Relaxed structures from a DFT study of the reaction 2 Sb (top layer) → Sb2(g) + a dimer vacancy (desorption of a group V dimer) at the two atoms of one dimer (bare Sb and bare Sb) on clean Ge(001)-2×1, with its top layer of Sb

They can include metastable forms and reference structures, such as a clean host or a free molecule. Learned potentials proposed many of the starting structures, and made any amorphous part.

A slab (Ge96H32Sb16), relaxed in r2SCAN+rVV10 with the first 64 atoms held:
144
Lattice="16.001 0 0 0 16.001 0 0 0 22.5" pbc="T T F"
H 2 0.829 6
H 6 0.829 6
H 10.001 0.829 6
H 14.001 0.829 6
H 2 3.171 6
H 6 3.171 6
H 10.001 3.171 6
H 14.001 3.171 6
H 2 4.829 6
H 6 4.829 6
H 10.001 4.829 6
H 14.001 4.829 6
H 2 7.171 6
H 6 7.171 6
H 10.001 7.171 6
H 14.001 7.171 6
H 2 8.83 6
H 6 8.83 6
H 10.001 8.83 6
H 14.001 8.83 6
H 2 11.172 6
H 6 11.172 6
H 10.001 11.172 6
H 14.001 11.172 6
H 2 12.83 6
H 6 12.83 6
H 10.001 12.83 6
H 14.001 12.83 6
H 2 15.172 6
H 6 15.172 6
H 10.001 15.172 6
H 14.001 15.172 6
Ge 2 2 7
Ge 6 2 7
Ge 10.001 2 7
Ge 14.001 2 7
Ge 2 6 7
Ge 6 6 7
Ge 10.001 6 7
Ge 14.001 6 7
Ge 2 10.001 7
Ge 6 10.001 7
Ge 10.001 10.001 7
Ge 14.001 10.001 7
Ge 2 14.001 7
Ge 6 14.001 7
Ge 10.001 14.001 7
Ge 14.001 14.001 7
Ge 0 2 8.414
Ge 4 2 8.414
Ge 8.001 2 8.414
Ge 12.001 2 8.414
Ge 0 6 8.414
Ge 4 6 8.414
Ge 8.001 6 8.414
Ge 12.001 6 8.414
Ge 0 10.001 8.414
Ge 4 10.001 8.414
Ge 8.001 10.001 8.414
Ge 12.001 10.001 8.414
Ge 0 14.001 8.414
Ge 4 14.001 8.414
Ge 8.001 14.001 8.414
Ge 12.001 14.001 8.414
Ge 4.03 0 9.822
Ge 7.97 0 9.822
Ge 12.031 0 9.822
Ge 15.97 0 9.822
Ge 4.031 4 9.822
Ge 7.97 4 9.822
Ge 12.031 4 9.822
Ge 15.971 4 9.822
Ge 4.03 8 9.822
Ge 7.97 8 9.822
Ge 12.031 8.001 9.822
Ge 15.97 8.001 9.822
Ge 4.031 12.001 9.822
Ge 7.97 12.001 9.822
Ge 12.031 12.001 9.822
Ge 15.971 12.001 9.822
Ge 2 0 11.155
Ge 10 0 11.155
Ge 2 4 11.154
Ge 10.001 4 11.154
Ge 2 8 11.155
Ge 10 8 11.155
Ge 2 12.001 11.154
Ge 10.001 12.001 11.154
Ge 6 0 11.316
Ge 14 0 11.316
Ge 6.001 4 11.316
Ge 14.001 4 11.316
Ge 6 8.001 11.316
Ge 14 8.001 11.316
Ge 6.001 12.001 11.316
Ge 14.001 12.001 11.316
Ge 2 2.001 12.52
Ge 10.001 2.001 12.52
Ge 2 6 12.52
Ge 10 6 12.52
Ge 2 10.001 12.519
Ge 10.001 10.001 12.52
Ge 2 14 12.52
Ge 10 14 12.519
Ge 6 2 12.778
Ge 14.001 2 12.778
Ge 6 6 12.778
Ge 14.001 6 12.778
Ge 6 10.001 12.778
Ge 14.001 10.001 12.778
Ge 6 14.001 12.778
Ge 14.001 14.001 12.778
Ge 0.128 2.001 14.058
Ge 3.872 2.001 14.058
Ge 8.129 2.002 14.058
Ge 11.872 2 14.058
Ge 0.128 6 14.058
Ge 3.871 5.999 14.058
Ge 8.129 6.001 14.058
Ge 11.872 5.999 14.058
Ge 0.129 10.002 14.058
Ge 3.872 10.001 14.058
Ge 8.129 10.002 14.058
Ge 11.872 10.001 14.058
Ge 0.129 14.001 14.059
Ge 3.871 14 14.058
Ge 8.129 14.001 14.058
Ge 11.872 14 14.058
Sb 0.528 0.001 15.746
Sb 3.471 0 15.746
Sb 8.53 0.001 15.746
Sb 11.472 -0.001 15.746
Sb 0.529 4.001 15.748
Sb 3.472 4 15.747
Sb 8.53 4.001 15.749
Sb 11.473 4 15.747
Sb 0.529 8.001 15.746
Sb 3.471 8 15.746
Sb 8.528 8.001 15.746
Sb 11.471 8 15.746
Sb 0.53 12.001 15.748
Sb 3.473 12 15.747
Sb 8.53 12.002 15.748
Sb 11.472 12.001 15.748

A slab (Ge96H32Sb16), relaxed in r2SCAN+rVV10 with the first 64 atoms held:
144
Lattice="16.001 0 0 0 16.001 0 0 0 25" pbc="T T F"
H 2 0.829 6
H 6 0.829 6
H 10.001 0.829 6
H 14.001 0.829 6
H 2 3.171 6
H 6 3.171 6
H 10.001 3.171 6
H 14.001 3.171 6
H 2 4.829 6
H 6 4.829 6
H 10.001 4.829 6
H 14.001 4.829 6
H 2 7.171 6
H 6 7.171 6
H 10.001 7.171 6
H 14.001 7.171 6
H 2 8.83 6
H 6 8.83 6
H 10.001 8.83 6
H 14.001 8.83 6
H 2 11.172 6
H 6 11.172 6
H 10.001 11.172 6
H 14.001 11.172 6
H 2 12.83 6
H 6 12.83 6
H 10.001 12.83 6
H 14.001 12.83 6
H 2 15.172 6
H 6 15.172 6
H 10.001 15.172 6
H 14.001 15.172 6
Ge 2 2 7
Ge 6 2 7
Ge 10.001 2 7
Ge 14.001 2 7
Ge 2 6 7
Ge 6 6 7
Ge 10.001 6 7
Ge 14.001 6 7
Ge 2 10.001 7
Ge 6 10.001 7
Ge 10.001 10.001 7
Ge 14.001 10.001 7
Ge 2 14.001 7
Ge 6 14.001 7
Ge 10.001 14.001 7
Ge 14.001 14.001 7
Ge 0 2 8.414
Ge 4 2 8.414
Ge 8.001 2 8.414
Ge 12.001 2 8.414
Ge 0 6 8.414
Ge 4 6 8.414
Ge 8.001 6 8.414
Ge 12.001 6 8.414
Ge 0 10.001 8.414
Ge 4 10.001 8.414
Ge 8.001 10.001 8.414
Ge 12.001 10.001 8.414
Ge 0 14.001 8.414
Ge 4 14.001 8.414
Ge 8.001 14.001 8.414
Ge 12.001 14.001 8.414
Ge 4.029 0 9.822
Ge 7.971 -0.001 9.823
Ge 12.032 0.001 9.822
Ge 15.971 0 9.822
Ge 4.031 4.001 9.821
Ge 7.971 4 9.823
Ge 12.031 4.001 9.822
Ge 15.971 4 9.822
Ge 4.029 8.001 9.823
Ge 7.971 8 9.823
Ge 12.031 8.001 9.822
Ge 15.971 8.002 9.823
Ge 4.032 12 9.821
Ge 7.971 12 9.823
Ge 12.032 12.001 9.823
Ge 15.972 12.001 9.823
Ge 2 0 11.156
Ge 10.001 -0.001 11.155
Ge 2.001 4 11.156
Ge 10.002 4.001 11.155
Ge 2 8.001 11.154
Ge 10.001 7.999 11.156
Ge 2.001 12.002 11.154
Ge 10.001 11.999 11.155
Ge 6 0 11.316
Ge 14.001 0 11.317
Ge 6.001 4 11.316
Ge 14.001 4 11.316
Ge 6 7.999 11.316
Ge 14.001 8.002 11.317
Ge 6 12 11.316
Ge 14.001 12.002 11.317
Ge 1.999 2 12.521
Ge 10.001 2 12.519
Ge 2.002 6.001 12.519
Ge 10.002 6.001 12.522
Ge 2.001 10.002 12.519
Ge 10.001 9.999 12.52
Ge 2 14.001 12.521
Ge 10.002 14 12.519
Ge 5.999 2 12.777
Ge 14.001 2 12.776
Ge 6 5.999 12.778
Ge 14.002 6 12.775
Ge 6.001 10 12.777
Ge 14.002 10.002 12.777
Ge 6 14 12.776
Ge 14.001 14.001 12.779
Ge 0.125 2.003 14.058
Ge 3.872 2.001 14.059
Ge 8.129 1.998 14.057
Ge 11.872 2.001 14.055
Ge 0.129 6 14.055
Ge 3.872 6.001 14.059
Ge 8.128 6 14.058
Ge 11.876 6 14.058
Ge 0.128 10 14.058
Ge 3.873 10.001 14.056
Ge 8.128 10 14.057
Ge 11.873 9.999 14.056
Ge 0.129 14.002 14.059
Ge 3.873 14.001 14.058
Ge 8.128 14 14.054
Ge 11.872 14 14.058
Sb 0.528 0.002 15.747
Sb 3.472 0.001 15.745
Sb 11.473 0.002 15.743
Sb 0.524 4.002 15.746
Sb 3.468 4.001 15.746
Sb 8.533 3.998 15.743
Sb 11.477 3.999 15.745
Sb 0.529 8 15.745
Sb 3.474 8.002 15.745
Sb 8.531 8 15.744
Sb 11.474 7.999 15.745
Sb 0.533 12.001 15.745
Sb 3.477 12.001 15.745
Sb 8.527 12.001 15.743
Sb 11.472 11.998 15.744
Sb 8.527 15.998 15.743

A slab (Ge96H32Sb14), relaxed in r2SCAN+rVV10 with the first 64 atoms held:
142
Lattice="16.001 0 0 0 16.001 0 0 0 25" pbc="T T F"
H 2 0.829 6
H 6 0.829 6
H 10.001 0.829 6
H 14.001 0.829 6
H 2 3.171 6
H 6 3.171 6
H 10.001 3.171 6
H 14.001 3.171 6
H 2 4.829 6
H 6 4.829 6
H 10.001 4.829 6
H 14.001 4.829 6
H 2 7.171 6
H 6 7.171 6
H 10.001 7.171 6
H 14.001 7.171 6
H 2 8.83 6
H 6 8.83 6
H 10.001 8.83 6
H 14.001 8.83 6
H 2 11.172 6
H 6 11.172 6
H 10.001 11.172 6
H 14.001 11.172 6
H 2 12.83 6
H 6 12.83 6
H 10.001 12.83 6
H 14.001 12.83 6
H 2 15.172 6
H 6 15.172 6
H 10.001 15.172 6
H 14.001 15.172 6
Ge 2 2 7
Ge 6 2 7
Ge 10.001 2 7
Ge 14.001 2 7
Ge 2 6 7
Ge 6 6 7
Ge 10.001 6 7
Ge 14.001 6 7
Ge 2 10.001 7
Ge 6 10.001 7
Ge 10.001 10.001 7
Ge 14.001 10.001 7
Ge 2 14.001 7
Ge 6 14.001 7
Ge 10.001 14.001 7
Ge 14.001 14.001 7
Ge 0 2 8.414
Ge 4 2 8.414
Ge 8.001 2 8.414
Ge 12.001 2 8.414
Ge 0 6 8.414
Ge 4 6 8.414
Ge 8.001 6 8.414
Ge 12.001 6 8.414
Ge 0 10.001 8.414
Ge 4 10.001 8.414
Ge 8.001 10.001 8.414
Ge 12.001 10.001 8.414
Ge 0 14.001 8.414
Ge 4 14.001 8.414
Ge 8.001 14.001 8.414
Ge 12.001 14.001 8.414
Ge 4.042 0 9.835
Ge 7.984 0 9.848
Ge 12.017 0 9.849
Ge 15.959 0 9.835
Ge 4.037 4.005 9.826
Ge 7.986 4.012 9.842
Ge 12.015 4.013 9.842
Ge 15.965 4.005 9.826
Ge 0.004 8.001 9.785
Ge 3.995 8 9.784
Ge 7.929 8 9.779
Ge 12.073 8.001 9.778
Ge 4.037 11.996 9.826
Ge 7.987 11.988 9.842
Ge 12.016 11.989 9.843
Ge 15.965 11.996 9.826
Ge 10.001 8.001 10.992
Ge 2 8.001 11.15
Ge 2 0 11.156
Ge 10 0 11.239
Ge 2 4 11.152
Ge 10 4.054 11.233
Ge 5.937 8 11.239
Ge 14.064 8.001 11.241
Ge 10.001 11.947 11.233
Ge 2.001 12.001 11.152
Ge 6.015 4.014 11.327
Ge 13.987 4.016 11.327
Ge 6.016 11.986 11.327
Ge 13.988 11.986 11.327
Ge 6.019 -0.001 11.351
Ge 13.982 0.001 11.351
Ge 2.001 2.001 12.519
Ge 2.001 6.001 12.513
Ge 10.003 6.163 12.514
Ge 10 9.839 12.514
Ge 2 10 12.513
Ge 2.001 14 12.519
Ge 10 2.048 12.596
Ge 10 13.953 12.596
Ge 6.002 6.058 12.739
Ge 14.002 6.059 12.74
Ge 6 9.942 12.738
Ge 13.999 9.944 12.74
Ge 6.013 2.026 12.804
Ge 13.99 2.027 12.804
Ge 6.013 13.974 12.805
Ge 13.989 13.975 12.804
Ge 0.12 6.013 14.035
Ge 3.882 6.013 14.034
Ge 8.089 6.546 13.998
Ge 11.914 6.546 14.001
Ge 8.087 9.452 13.998
Ge 11.912 9.454 14.001
Ge 0.119 9.989 14.034
Ge 3.881 9.987 14.035
Ge 0.13 2.007 14.059
Ge 3.871 2.006 14.059
Ge 8.121 2.15 14.134
Ge 11.88 2.148 14.132
Ge 8.121 13.85 14.133
Ge 11.88 13.853 14.132
Ge 0.13 13.995 14.059
Ge 3.871 13.994 14.059
Sb 0.529 0 15.741
Sb 3.473 0 15.742
Sb 0.529 4.018 15.731
Sb 3.474 4.018 15.73
Sb 8.549 4.403 15.706
Sb 11.455 4.403 15.703
Sb 0.536 8.001 15.729
Sb 3.47 8 15.73
Sb 8.548 11.596 15.705
Sb 11.455 11.601 15.703
Sb 0.527 11.984 15.73
Sb 3.472 11.982 15.731
Sb 8.544 -0.001 15.773
Sb 11.459 0 15.774
